Relaxed point defects in Cd2TeS (P3m1)

Each is one defect in a periodic cell, named by the atoms that it adds and removes. Nearby atoms may have rearranged, and its site needn't be the most stable one. Unless it was free, the lattice is the bulk crystal's, which may come from another functional.

One S vacancy (Cd24S11Te12, charge +2), relaxed in r2SCAN+rVV10:
47
Lattice="8.733 0 -7.1687 -4.3665 7.563 -7.1687 4.3665 7.563 7.1687" pbc="T T T"
Cd 4.414 10.145 -10.338
Te 6.549 3.785 -9.967
Te 4.357 7.466 -10.048
Te 0.001 7.591 -10.016
Te 6.747 11.436 -10.012
Cd 5.799 4.157 -7.351
Cd -0.016 7.512 -7.231
Cd 4.248 7.578 -7.207
Cd 6.539 11.219 -7.184
S 4.182 2.472 -6.486
S -2.125 6.152 -6.485
S 2.138 6.276 -6.502
S 6.464 6.408 -6.495
S 0.124 10.026 -6.475
S 8.723 10.029 -6.496
S 4.345 10.058 -6.536
S 6.419 13.724 -6.486
Cd 4.346 2.519 -3.979
Cd -2.128 6.296 -3.973
Cd 2.232 6.349 -3.989
Cd 6.562 6.439 -3.976
Cd 0.146 10.057 -3.952
Cd 4.403 10.121 -4.003
Cd 8.742 10.105 -3.982
Cd 6.485 13.829 -3.969
Te 6.457 3.907 -2.861
Te 0.022 7.551 -2.852
Te 8.777 7.589 -2.854
Te 2.212 3.838 -2.804
Te 4.373 7.627 -2.817
Te 6.573 11.337 -2.81
Te 2.258 11.379 -2.805
Cd 2.882 4.167 -0.153
Cd -0.038 14.27 -0.174
Cd -0.027 7.548 -0.063
Cd 8.668 7.526 -0.071
Cd 6.601 3.804 -0.021
Cd 4.417 7.634 -0.01
Cd 2.198 11.193 0
Cd 6.386 11.339 -0.006
S 6.528 6.292 0.675
S 2.219 6.417 0.692
S 4.34 10.055 0.813
Cd 6.571 6.312 3.19
Cd 2.245 6.405 3.207
Cd 4.396 10.123 3.331
Te 4.431 7.599 4.403

One S vacancy (Cd24S11Te12, charge -2), relaxed in r2SCAN+rVV10:
47
Lattice="8.733 0 -7.1687 -4.3665 7.563 -7.1687 4.3665 7.563 7.1687" pbc="T T T"
Te 4.33 7.855 -10.292
Te 6.287 11.205 -10.165
Te 0.026 7.547 -9.956
Te 6.508 3.77 -9.749
Cd 4.363 7.704 -7.403
Cd 6.533 11.441 -7.289
Cd 0.145 7.469 -7.106
Cd 8.76 7.514 -7.11
Cd 6.719 3.793 -6.761
S 6.624 13.914 -6.596
S 2.336 6.246 -6.497
S 6.463 6.461 -6.507
S 8.698 10.095 -6.493
S 4.363 10.155 -6.519
S 4.3 2.49 -6.413
S -1.963 6.141 -6.386
S 0.128 9.981 -6.44
Cd 8.54 2.727 -4.92
Cd 6.569 13.894 -4.087
Cd 6.462 6.283 -3.964
Cd 4.354 10.114 -3.996
Cd 4.345 2.561 -3.867
Cd 2.188 6.309 -3.949
Cd -0.079 10.115 -3.911
Cd 8.753 10.125 -3.938
Cd -2.243 6.25 -3.845
Te 8.694 7.563 -2.853
Te 6.619 3.758 -2.818
Te -0.009 7.566 -2.788
Te 4.336 7.612 -2.771
Te 2.15 11.374 -2.834
Te 6.534 11.399 -2.822
Te 2.119 3.793 -2.737
Cd 6.511 3.849 -0.011
Cd 8.793 7.568 0.007
Cd 2.194 11.253 -0.003
Cd 6.526 11.254 0.028
Cd 0.8 0.563 0.068
Cd 2.001 3.168 0.099
Cd 4.262 7.429 0.077
S 2.126 6.09 0.683
S 6.537 6.337 0.719
S 4.337 9.977 0.738
Cd 2.171 6.236 3.222
Cd 6.497 6.398 3.26
Cd 4.282 10.074 3.285
Te 4.298 7.55 4.486

One S vacancy (Cd24S11Te12, charge -1, atomic moments summing to 0.5 μB), relaxed in r2SCAN+rVV10:
47
Lattice="8.733 0 -7.1687 -4.3665 7.563 -7.1687 4.3665 7.563 7.1687" pbc="T T T"
Cd 4.45 7.668 -14.07
Te 4.357 7.825 -10.202
Te 6.324 11.199 -10.236
Te 0.02 7.545 -9.98
Te 6.541 3.763 -9.797
Cd 4.326 7.612 -7.341
Cd 6.494 11.332 -7.343
Cd -0.013 7.499 -7.138
Cd 8.711 7.571 -7.131
Cd 6.656 3.773 -6.886
S 2.217 6.281 -6.484
S 6.483 6.39 -6.509
S 0.02 10.059 -6.509
S 4.335 10.099 -6.52
S 8.685 10.114 -6.496
S 6.542 13.821 -6.535
S 4.348 2.503 -6.399
S -2.127 6.21 -6.38
Cd 8.729 2.537 -5.086
Cd 6.533 6.27 -3.961
Cd -0.015 10.135 -3.953
Cd 4.378 10.11 -3.99
Cd 6.613 13.882 -3.984
Cd 2.202 6.299 -3.943
Cd 8.762 10.117 -3.947
Cd 4.389 2.572 -3.838
Cd -2.213 6.278 -3.82
Te 6.774 3.678 -3.01
Te 0.026 7.59 -2.803
Te 4.382 7.583 -2.803
Te 8.725 7.574 -2.819
Te 2.185 11.353 -2.804
Te 6.561 11.369 -2.801
Te 2.158 3.79 -2.693
Cd 6.545 3.773 -0.168
Cd 4.349 7.542 0.036
Cd 8.721 7.561 0.028
Cd 2.19 11.302 0.038
Cd 6.551 11.306 0.043
Cd 2.175 3.782 0.158
S 6.53 6.266 0.679
S 2.166 6.315 0.771
S 4.37 10.042 0.765
Cd 6.527 6.332 3.223
Cd 2.244 6.276 3.342
Cd 4.333 10.069 3.307
Te 4.393 7.564 4.525

One Te vacancy (Cd24S12Te11, charge +2), relaxed in r2SCAN+rVV10:
47
Lattice="8.733 0 -7.1687 -4.3665 7.563 -7.1687 4.3665 7.563 7.1687" pbc="T T T"
Te 6.48 3.812 -9.994
Te 0.111 7.673 -9.981
Te 6.607 11.259 -9.997
Cd 6.484 3.76 -7.174
Cd -0.002 7.567 -7.167
Cd 6.543 11.287 -7.181
Cd 2.127 3.765 -7.077
Cd 8.72 7.51 -7.083
Cd 2.18 11.345 -7.091
S 8.699 2.498 -6.559
S -2.194 6.282 -6.56
S 6.522 13.834 -6.585
S 4.327 2.494 -6.537
Cd 4.336 7.546 -6.484
S -0.017 10.075 -6.545
S 8.72 10.051 -6.537
S 2.135 6.293 -6.419
S 6.522 6.256 -6.447
S 4.371 10.083 -6.431
Cd 6.236 13.687 -4.151
Cd 8.744 2.922 -4.136
Cd -1.823 6.136 -4.133
Cd 0.108 10.154 -4.054
Cd 4.325 2.6 -4.04
Cd 8.746 10.036 -4.04
Cd 6.573 6.228 -3.876
Cd 4.492 10.187 -3.861
Cd 2.066 6.375 -3.846
Te 2.147 3.804 -2.859
Te 8.768 7.544 -2.867
Te 4.368 7.589 -2.857
Te 2.235 11.407 -2.852
Te 6.543 3.677 -2.765
Te -0.116 7.704 -2.75
Te 6.721 11.43 -2.744
Cd 2.171 3.773 -0.052
Cd 8.666 7.55 -0.063
Cd 4.338 7.534 0.001
Cd 13.078 7.536 -0.028
Cd 2.166 11.288 -0.046
S 2.169 6.261 0.686
S 6.533 6.296 0.689
S 4.328 10.053 0.68
Cd 2.238 6.257 3.223
Cd 6.633 6.395 3.222
Cd 4.318 10.089 3.215
Te 4.395 7.567 4.34

One Cd vacancy (Cd23S12Te12, charge -2), relaxed in r2SCAN+rVV10:
47
Lattice="8.733 0 -7.1687 -4.3665 7.563 -7.1687 4.3665 7.563 7.1687" pbc="T T T"
Te 4.391 7.582 -10.079
Te 6.589 3.805 -10.01
Te 0.02 7.558 -10.011
Te 6.556 11.376 -10.007
Cd 4.35 7.538 -7.266
Cd 6.582 3.784 -7.171
Cd -0.02 7.485 -7.174
Cd 6.472 11.344 -7.17
Cd 8.732 7.574 -7.137
Cd 2.123 11.315 -7.143
S 4.37 2.484 -6.498
S 8.716 2.614 -6.534
S -2.091 6.225 -6.525
S 2.22 6.267 -6.509
S 6.523 6.329 -6.505
S 4.304 10.019 -6.502
S -0.044 10.05 -6.497
S 8.717 10.089 -6.501
S 6.407 13.768 -6.525
Cd 8.768 2.562 -4.067
Cd -2.143 6.303 -4.059
Cd 6.559 13.89 -4.065
Cd 4.396 2.532 -3.96
Cd 2.188 6.315 -3.978
Cd 6.587 6.314 -3.973
Cd 0.013 10.109 -3.96
Cd 4.389 10.125 -3.972
Cd 8.76 10.113 -3.963
Te 2.189 3.795 -2.842
Te 6.587 3.791 -2.81
Te 0.011 7.577 -2.808
Te 4.384 7.58 -2.845
Te 8.766 7.571 -2.84
Te 2.206 11.383 -2.843
Te 6.574 11.382 -2.812
Cd 2.107 3.807 0.019
Cd 4.345 7.544 -0.014
Cd 8.696 7.47 0.02
Cd 6.553 11.293 0.024
Cd 2.226 11.351 0.02
S 2.186 6.336 0.728
S 6.47 6.268 0.718
S 4.387 10.023 0.717
Cd 2.377 6.416 3.284
Cd 6.407 6.43 3.272
Cd 4.383 9.909 3.275
Te 4.39 7.581 4.736

One interstitial S atom (Cd24S13Te12, charge -2), relaxed in r2SCAN+rVV10:
49
Lattice="8.733 0 -7.1687 -4.3665 7.563 -7.1687 4.3665 7.563 7.1687" pbc="T T T"
Te 6.51 3.91 -10.039
Te 4.39 7.616 -9.961
Te 6.603 11.321 -9.976
Te 0.02 7.599 -9.896
Cd 6.179 3.938 -7.217
Cd 8.702 7.368 -7.17
Cd 4.203 7.63 -7.161
Cd 6.678 11.403 -7.171
Cd -4.18 7.673 -7.029
Cd -0.229 7.676 -7.046
S 0.472 10.343 -6.665
S 8.258 2.734 -6.641
S 6.391 6.397 -6.467
S 8.662 9.868 -6.456
S 4.545 10.116 -6.453
S 4.165 2.573 -6.389
S 2.044 6.339 -6.441
S 6.625 13.913 -6.442
S -2.169 8.83 -5.763
Cd 8.836 2.508 -4.196
Cd -2.186 6.405 -4.179
Cd -0.028 10.051 -4.216
Cd 2.165 6.322 -3.905
Cd 6.573 6.332 -3.949
Cd 4.385 10.119 -3.933
Cd 8.756 10.106 -3.946
Cd 6.575 13.92 -3.907
Cd 4.411 2.587 -3.84
Te 6.707 3.802 -2.886
Te 2.132 11.263 -2.864
Te -0.023 7.583 -2.8
Te 4.384 7.572 -2.78
Te 8.769 7.588 -2.781
Te 6.562 11.376 -2.774
Te 2.181 3.795 -2.733
Cd 6.91 3.986 -0.057
Cd 2.14 10.945 -0.041
Cd 2.187 3.517 0.121
Cd 4.368 7.399 0.059
Cd 8.831 7.656 0.063
Cd 6.369 11.376 0.064
S 2.13 13.345 0.542
S 2.174 6.154 0.723
S 6.673 6.416 0.766
S 4.354 9.899 0.765
Cd 2.228 6.289 3.259
Cd 6.59 6.292 3.318
Cd 4.34 10.099 3.316
Te 4.39 7.57 4.437

One interstitial S atom (Cd24S13Te12, charge -1, atomic moments summing to 0.7 μB), relaxed in r2SCAN+rVV10:
49
Lattice="8.733 0 -7.1687 -4.3665 7.563 -7.1687 4.3665 7.563 7.1687" pbc="T T T"
Te 6.508 3.906 -10.043
Te 4.386 7.627 -9.96
Te 6.607 11.335 -9.961
Te 0.024 7.595 -9.893
Cd 6.178 3.935 -7.224
Cd 8.702 7.376 -7.162
Cd 4.214 7.622 -7.148
Cd 6.675 11.403 -7.143
Cd -4.186 7.677 -7.029
Cd -0.212 7.671 -7.036
S 8.264 2.729 -6.658
S 0.463 10.338 -6.668
S 6.4 6.389 -6.465
S 8.664 9.877 -6.458
S 4.542 10.112 -6.451
S 6.631 13.917 -6.45
S 4.169 2.571 -6.396
S 2.051 6.339 -6.445
S -2.163 8.849 -5.753
Cd 8.842 2.501 -4.22
Cd -2.192 6.401 -4.179
Cd -0.036 10.037 -4.22
Cd 4.417 2.577 -3.859
Cd 2.163 6.307 -3.914
Cd 6.562 6.322 -3.949
Cd 4.376 10.106 -3.936
Cd 8.743 10.104 -3.949
Cd 6.571 13.909 -3.925
Te 6.728 3.79 -2.862
Te 2.123 11.275 -2.852
Te -0.017 7.585 -2.797
Te 4.377 7.564 -2.777
Te 8.764 7.583 -2.778
Te 6.55 11.382 -2.77
Te 2.196 3.784 -2.734
Cd 6.912 3.985 -0.034
Cd 2.142 10.958 -0.015
Cd 2.182 3.537 0.117
Cd 4.369 7.405 0.06
Cd 8.832 7.655 0.065
Cd 6.372 11.375 0.071
S 2.134 13.371 0.535
S 2.174 6.158 0.717
S 6.673 6.415 0.761
S 4.355 9.903 0.763
Cd 2.213 6.302 3.244
Cd 6.582 6.293 3.3
Cd 4.335 10.1 3.309
Te 4.395 7.564 4.436

One interstitial Te atom (Cd24S12Te13, charge -2), loosely relaxed in r2SCAN+rVV10:
49
Lattice="8.733 0 -7.1687 -4.3665 7.563 -7.1687 4.3665 7.563 7.1687" pbc="T T T"
Te 6.593 11.279 -10.056
Te 6.484 3.815 -9.981
Te 0.071 7.608 -9.989
Te 4.429 7.639 -10.03
Cd 8.657 7.343 -7.266
Cd 4.207 7.676 -7.251
Cd 6.721 11.377 -7.272
Cd 6.088 3.995 -7.16
Cd -0.008 7.616 -7.172
Cd 2.654 11.621 -7.157
S 0.578 10.454 -6.651
S 8.149 2.81 -6.636
S 2.115 6.314 -6.481
S 6.357 6.447 -6.492
S 8.628 9.805 -6.486
S 4.605 10.117 -6.481
S 6.555 13.862 -6.486
S 4.112 2.587 -6.385
Te -2.178 8.807 -6.006
Cd 8.673 2.589 -4.204
Cd -2.195 6.22 -4.195
Cd 0.106 10.133 -4.216
Cd 6.555 6.354 -3.987
Cd 4.424 10.116 -3.972
Cd 8.743 10.076 -3.989
Cd 6.632 13.912 -3.951
Cd 2.149 6.373 -3.94
Cd 4.408 2.619 -3.846
Te -0.071 7.592 -2.879
Te 2.157 3.836 -2.82
Te 6.642 3.871 -2.815
Te 4.373 7.583 -2.799
Te 8.761 7.57 -2.801
Te 2.216 11.272 -2.815
Te 6.584 11.38 -2.796
Cd 2.193 3.741 0.006
Cd 4.418 7.383 0.029
Cd 8.826 7.711 0.03
Cd 2.136 10.816 0.005
Cd 6.332 11.353 0.026
Cd 0.019 15.084 0.031
S 2.093 13.189 0.541
S 2.167 6.243 0.682
S 6.706 6.472 0.786
S 4.377 9.854 0.768
Cd 2.193 6.254 3.222
Cd 6.607 6.28 3.333
Cd 4.326 10.081 3.313
Te 4.367 7.53 4.369

One interstitial Te atom (Cd24S12Te13, charge -1, atomic moments summing to 0.7 μB), loosely relaxed in r2SCAN+rVV10:
49
Lattice="8.733 0 -7.1687 -4.3665 7.563 -7.1687 4.3665 7.563 7.1687" pbc="T T T"
Te 0.113 7.605 -10.079
Te 6.643 11.319 -10.065
Te 6.57 3.77 -9.95
Te 4.313 7.678 -9.939
Cd 0.6 7.929 -7.338
Cd 6.286 3.888 -7.153
Cd 6.711 11.353 -7.236
Cd 4.413 7.669 -7.145
S 0.456 10.438 -6.558
S 6.297 13.856 -6.587
S 8.371 2.643 -6.54
S 6.493 6.341 -6.479
S 8.666 9.804 -6.536
S 4.533 10.158 -6.467
S 4.201 2.596 -6.439
S 2.322 6.304 -6.436
Te -1.941 8.156 -6.287
Cd 8.776 2.574 -4.07
Cd 0.091 10.041 -4.089
Cd 8.798 10.138 -4.051
Cd 6.644 13.91 -4.103
Cd 6.562 6.387 -3.962
Cd 4.425 2.616 -3.908
Cd -2.302 6.289 -3.926
Cd 2.193 6.36 -3.899
Cd 4.459 10.179 -3.942
Te 8.765 7.619 -2.857
Te 2.213 3.814 -2.781
Te 6.647 3.877 -2.836
Te -0.034 7.549 -2.819
Te 4.388 7.642 -2.797
Te 2.22 11.347 -2.827
Te 6.648 11.435 -2.842
Cd 12.791 7.626 -0.065
Cd 2.173 3.466 0.042
Cd 6.928 4.078 -0.031
Cd 0.037 7.336 -0.034
Cd 4.288 7.486 0.028
Cd 8.623 7.708 -0.041
Cd 2.102 11.104 -0.036
Cd 6.437 11.379 -0.031
S 2.19 6.097 0.652
S 4.329 10.035 0.678
S 6.546 6.475 0.772
S 0.981 13.07 1.021
Cd 2.183 6.287 3.169
Cd 4.407 10.148 3.211
Cd 6.578 6.348 3.322
Te 4.338 7.603 4.302

One interstitial Cd atom (Cd25S12Te12, charge +2), relaxed in r2SCAN+rVV10:
49
Lattice="8.733 0 -7.1687 -4.3665 7.563 -7.1687 4.3665 7.563 7.1687" pbc="T T T"
Te 6.554 3.754 -10.02
Te 4.311 7.541 -10.008
Te 0.026 7.638 -9.979
Te 6.559 11.464 -10.022
Cd 6.579 8.849 -8.975
Cd 6.508 3.75 -7.207
Cd -0.066 7.547 -7.166
Cd 4.239 7.491 -7.091
Cd 6.516 11.45 -7.099
S 6.521 6.307 -6.571
S 8.669 10.033 -6.576
S 4.373 10.053 -6.556
S 4.333 2.513 -6.522
S 8.701 2.51 -6.516
S 2.101 6.243 -6.511
S -2.22 6.266 -6.514
S -0.015 10.054 -6.512
S 6.523 13.927 -6.532
Cd 4.359 2.57 -4.005
Cd 8.664 2.594 -4.015
Cd -2.161 6.23 -4.011
Cd 2.41 6.206 -4.032
Cd 6.56 6.323 -4.033
Cd 4.411 10.142 -4.014
Cd 8.751 10.078 -4.033
Cd 0.09 10.151 -4.012
Cd 6.37 13.803 -4.048
Te 0.103 7.528 -2.853
Te 4.415 7.629 -2.857
Te 8.728 7.564 -2.866
Te 6.611 11.362 -2.853
Te 2.164 3.776 -2.817
Te 6.526 3.827 -2.843
Te 2.231 11.38 -2.846
Cd 2.164 3.716 -0.003
Cd 6.522 3.766 -0.028
Cd 4.386 7.546 -0.034
Cd 8.664 7.579 -0.04
Cd 2.155 11.309 -0.031
Cd 6.505 11.282 -0.028
Cd 0.079 7.458 0.074
S 6.543 6.273 0.65
S 4.328 10.05 0.639
S 2.232 6.242 0.658
Cd 2.257 6.564 3.137
Cd 6.623 6.332 3.167
Cd 4.378 10.096 3.155
Te 4.46 7.589 4.344
Cd 4.371 7.568 7.154

S in place of one Cd atom (Cd23S13Te12, charge +2), relaxed in r2SCAN+rVV10:
48
Lattice="8.733 0 -7.1687 -4.3665 7.563 -7.1687 4.3665 7.563 7.1687" pbc="T T T"
S 4.435 10.128 -10.723
Te 6.558 3.868 -10.078
Te -0.002 7.567 -9.987
Te 4.393 7.73 -9.902
Te 6.449 11.292 -9.879
Cd 6.573 3.72 -7.253
Cd 8.696 7.536 -7.156
Cd -0.022 7.554 -7.158
Cd 2.169 11.324 -6.974
Cd 4.342 7.554 -6.946
Cd 6.523 11.326 -6.919
S 4.372 2.498 -6.571
S 8.703 2.503 -6.6
S 6.521 6.248 -6.53
S -2.219 6.31 -6.546
S 2.156 6.288 -6.51
S -0.045 10.084 -6.532
S 8.713 10.056 -6.509
S 6.56 13.868 -6.53
S 4.346 10.071 -6.381
Cd 4.451 2.457 -4.079
Cd 2.175 6.334 -3.981
Cd 6.615 6.31 -4.024
Cd -2.159 6.389 -4.049
Cd -0.003 10.036 -4.03
Cd 8.761 10.078 -3.982
Cd 6.546 13.982 -4.028
Cd 4.415 10.137 -3.807
Te 2.331 3.791 -2.89
Te 6.689 3.718 -2.758
Te 4.418 7.515 -2.837
Te -0.004 7.573 -2.815
Te 8.738 7.565 -2.825
Te 2.104 11.358 -2.817
Te 6.652 11.477 -2.828
Cd 2.089 3.734 -0.068
Cd 4.326 7.546 0.005
Cd 8.712 7.532 0.002
Cd 2.17 11.335 0.029
Cd 6.527 11.316 0.011
S 2.146 6.253 0.613
S 6.531 6.286 0.652
S 4.352 10.064 0.662
Cd 2.121 6.313 3.108
Cd 6.561 6.316 3.179
Cd 4.43 10.114 3.205
Te 4.315 7.517 4.264
Cd 4.363 7.61 7.095

Cd in place of one S atom (Cd25S11Te12, charge +2), relaxed in r2SCAN+rVV10:
48
Lattice="8.733 0 -7.1687 -4.3665 7.563 -7.1687 4.3665 7.563 7.1687" pbc="T T T"
Te 4.342 7.75 -10.235
Te 6.459 11.244 -10.208
Te -0.001 7.553 -9.945
Te 6.57 3.695 -9.732
Cd 4.242 7.676 -7.364
Cd 6.492 11.195 -7.344
Cd -0.009 7.505 -7.148
Cd 5.86 4.135 -7.018
Cd 8.749 14.332 -7.018
S 2.201 6.299 -6.48
S 6.434 6.493 -6.497
S 0.188 10.058 -6.499
S 4.348 10.083 -6.506
S 8.703 10.095 -6.469
S 6.411 13.68 -6.485
S 4.154 2.482 -6.301
S -2.069 6.116 -6.288
Cd 8.779 2.562 -4.705
Cd 2.195 6.352 -3.954
Cd 4.401 10.113 -3.972
Cd 6.514 6.341 -3.942
Cd 0.082 10.11 -3.945
Cd 8.746 10.079 -3.94
Cd 6.537 13.838 -3.934
Cd 4.338 2.567 -3.739
Cd -2.18 6.247 -3.723
Te 6.728 3.736 -3.044
Te 0.028 7.587 -2.783
Te 4.357 7.598 -2.789
Te 8.72 7.576 -2.789
Te 6.584 11.342 -2.782
Te 2.23 11.363 -2.776
Te 2.141 3.864 -2.591
Cd 0.015 2.571 -0.435
Cd 6.666 3.815 -0.172
Cd 0.021 7.585 0.017
Cd 4.423 7.584 0.006
Cd 8.672 7.567 0.006
Cd 2.199 11.219 0.019
Cd 6.438 11.365 0.014
Cd 2.728 4.12 0.189
S 6.532 6.269 0.708
S 4.362 10.047 0.795
S 2.24 6.463 0.87
Cd 6.561 6.308 3.24
Cd 4.41 10.101 3.271
Cd 2.256 6.343 3.436
Te 4.446 7.618 4.612

Cd in place of one S atom (Cd25S11Te12, charge -2), relaxed in r2SCAN+rVV10:
48
Lattice="8.733 0 -7.1687 -4.3665 7.563 -7.1687 4.3665 7.563 7.1687" pbc="T T T"
Te 4.44 7.892 -10.159
Te 6.545 3.88 -9.971
Te 0.027 7.591 -10.003
Te 6.918 11.537 -9.767
Cd 4.259 7.603 -7.314
Cd -0.009 7.524 -7.16
Cd 8.666 7.48 -7.192
Cd 6.186 3.837 -6.999
Cd 6.462 11.203 -7.013
Cd 8.307 2.281 -6.752
S -2.133 6.162 -6.554
S 2.173 6.268 -6.46
S 6.391 6.432 -6.521
S 0.149 10.031 -6.501
S 4.262 10.043 -6.471
S 8.693 9.981 -6.468
S 6.42 13.707 -6.483
S 4.006 2.476 -6.413
Cd 9.329 2.919 -4.244
Cd -2.252 6.341 -4.039
Cd 6.512 6.297 -3.993
Cd 0.175 10.096 -3.975
Cd 6.656 14.032 -3.994
Cd 4.339 2.613 -3.893
Cd 2.201 6.233 -3.9
Cd 4.472 10.093 -3.949
Cd 8.826 10.08 -3.945
Cd 0.106 2.661 -3.843
Te 6.785 3.708 -3.046
Te -0.014 7.562 -2.871
Te 6.642 11.459 -2.873
Te 4.376 7.58 -2.78
Te 8.715 7.557 -2.813
Te 2.321 11.366 -2.779
Te 2.246 3.817 -2.492
Cd 6.564 3.776 -0.223
Cd 6.342 11.352 -0.056
Cd -0.035 14.834 -0.085
Cd 8.705 7.562 0.033
Cd 4.339 7.539 0.086
Cd 2.14 11.224 0.064
Cd 2.108 3.607 0.581
S 6.536 6.238 0.6
S 2.146 6.313 0.654
S 4.306 10.038 0.776
Cd 6.616 6.275 3.124
Cd 2.195 6.39 3.168
Te 4.45 7.588 4.197

Cd in place of one S atom (Cd25S11Te12, charge -1, atomic moments summing to 0.5 μB), relaxed in r2SCAN+rVV10:
48
Lattice="8.733 0 -7.1687 -4.3665 7.563 -7.1687 4.3665 7.563 7.1687" pbc="T T T"
Te 4.44 7.907 -10.161
Te 6.565 3.873 -9.998
Te 0.019 7.589 -9.992
Te 6.93 11.54 -9.774
Cd 4.277 7.571 -7.321
Cd 8.6 14.735 -7.306
Cd -0.024 7.531 -7.158
Cd 8.676 7.486 -7.2
Cd 6.109 3.827 -7.141
Cd 6.472 11.184 -7.03
Cd 8.305 2.256 -6.78
S -2.192 6.202 -6.537
S 2.165 6.272 -6.464
S 6.414 6.359 -6.53
S 0.131 10.047 -6.502
S 4.281 10.015 -6.477
S 8.705 9.983 -6.454
S 4.039 2.475 -6.394
S 6.387 13.688 -6.447
Cd 9.341 2.931 -4.252
Cd 6.506 6.293 -3.985
Cd -2.253 6.367 -4.013
Cd 0.188 10.099 -3.976
Cd 4.485 10.096 -3.958
Cd 6.656 14.028 -3.955
Cd 4.35 2.613 -3.857
Cd 2.205 6.242 -3.907
Cd 8.812 10.07 -3.931
Cd 0.148 2.673 -3.84
Te 6.8 3.708 -3.051
Te -0.006 7.567 -2.868
Te 6.648 11.455 -2.856
Te 4.378 7.584 -2.789
Te 8.708 7.552 -2.804
Te 2.333 11.36 -2.775
Te 2.26 3.837 -2.478
Cd 6.576 3.765 -0.213
Cd 8.686 7.553 0.027
Cd 6.355 11.352 -0.048
Cd 4.346 7.56 0.062
Cd 2.138 11.25 0.055
Cd 2.114 3.668 0.577
S 6.525 6.235 0.614
S 2.161 6.345 0.677
S 4.307 10.06 0.787
Cd 6.619 6.266 3.138
Cd 2.197 6.406 3.192
Te 4.46 7.606 4.215

Cd in place of one Te atom (Cd25S12Te11, charge -2), loosely relaxed in r2SCAN+rVV10:
48
Lattice="8.733 0 -7.1687 -4.3665 7.563 -7.1687 4.3665 7.563 7.1687" pbc="T T T"
Cd 3.01 6.767 -11.456
Cd 5.924 6.256 -11.41
Te 0.412 7.472 -10.136
Te 6.263 11.097 -10.1
Te 6.562 3.846 -10.032
Cd 4.644 7.783 -9.407
Cd 0.063 7.559 -7.296
Cd 2.201 3.836 -7.183
Cd 6.494 3.8 -7.194
Cd 8.63 7.513 -7.163
Cd 6.502 11.282 -7.234
Cd 2.205 11.313 -7.037
Cd 4.344 7.535 -6.826
S 8.707 2.5 -6.719
S -2.149 6.321 -6.7
S 6.589 13.829 -6.688
S 4.348 2.525 -6.451
S -0.011 10.043 -6.459
S 8.7 10.053 -6.49
S 2.092 6.282 -6.275
S 6.6 6.195 -6.242
S 4.385 10.176 -6.241
Cd 8.39 2.045 -4.238
Cd 4.419 2.508 -3.897
Cd -0.091 10 -3.908
Cd 8.694 10.127 -3.931
Cd 1.973 6.39 -3.757
Cd 6.529 6.25 -3.723
Cd 4.556 10.32 -3.725
Te 2.111 11.344 -2.86
Te 2.204 3.767 -2.828
Te -0.438 7.447 -2.843
Te 8.78 7.598 -2.811
Te 4.298 7.679 -2.797
Te 6.735 11.762 -2.832
Te 6.622 3.709 -2.699
Cd 2.197 3.753 0.004
Cd 4.35 7.554 0.04
Cd 8.757 7.573 0.031
Cd 2.141 11.332 -0.03
S 4.362 10.11 0.625
S 2.135 6.281 0.652
S 6.567 6.316 0.665
Cd 2.132 6.118 3.202
Cd 6.818 6.341 3.205
Cd 4.35 10.114 3.164
Te 4.431 7.476 4.096
Cd 4.379 7.543 6.905

Cd in place of one Te atom (Cd25S12Te11, charge +1, atomic moments summing to 0.4 μB), relaxed in r2SCAN+rVV10:
48
Lattice="8.733 0 -7.1687 -4.3665 7.563 -7.1687 4.3665 7.563 7.1687" pbc="T T T"
Te 6.518 3.924 -10.02
Te 0.197 7.567 -10.016
Te 6.545 11.221 -10.018
Cd 4.349 7.609 -9.706
Cd 6.486 3.784 -7.187
Cd 0.019 7.552 -7.178
Cd 6.536 11.287 -7.177
Cd 2.149 3.79 -7.089
Cd 8.683 7.513 -7.097
Cd 2.203 11.324 -7.118
Cd 4.327 7.555 -6.926
S 8.697 2.48 -6.615
S -2.2 6.3 -6.606
S 6.555 13.843 -6.629
S 4.34 2.501 -6.496
S -0.001 10.065 -6.516
S 8.715 10.052 -6.484
S 6.533 6.246 -6.391
S 2.118 6.282 -6.367
S 4.379 10.117 -6.384
Cd 6.673 13.898 -4.153
Cd 8.762 2.524 -4.14
Cd -2.291 6.394 -4.123
Cd 4.385 2.545 -3.971
Cd 0.091 10.099 -4.002
Cd 8.758 10.081 -3.958
Cd 6.524 6.25 -3.852
Cd 4.483 10.186 -3.854
Cd 2.051 6.354 -3.831
Te 6.642 3.664 -2.795
Te 2.192 3.775 -2.835
Te -0.195 7.616 -2.776
Te 4.33 7.605 -2.807
Te 8.753 7.554 -2.845
Te 2.213 11.387 -2.815
Te 6.681 11.506 -2.769
Cd 2.182 3.761 -0.023
Cd 4.34 7.538 0.023
Cd 8.695 7.562 -0.034
Cd 2.155 11.295 0.006
S 2.152 6.263 0.672
S 6.546 6.286 0.665
S 4.343 10.068 0.679
Cd 2.175 6.222 3.207
Cd 6.679 6.347 3.192
Cd 4.328 10.129 3.212
Te 4.397 7.546 4.226
Cd 4.358 7.536 7.031
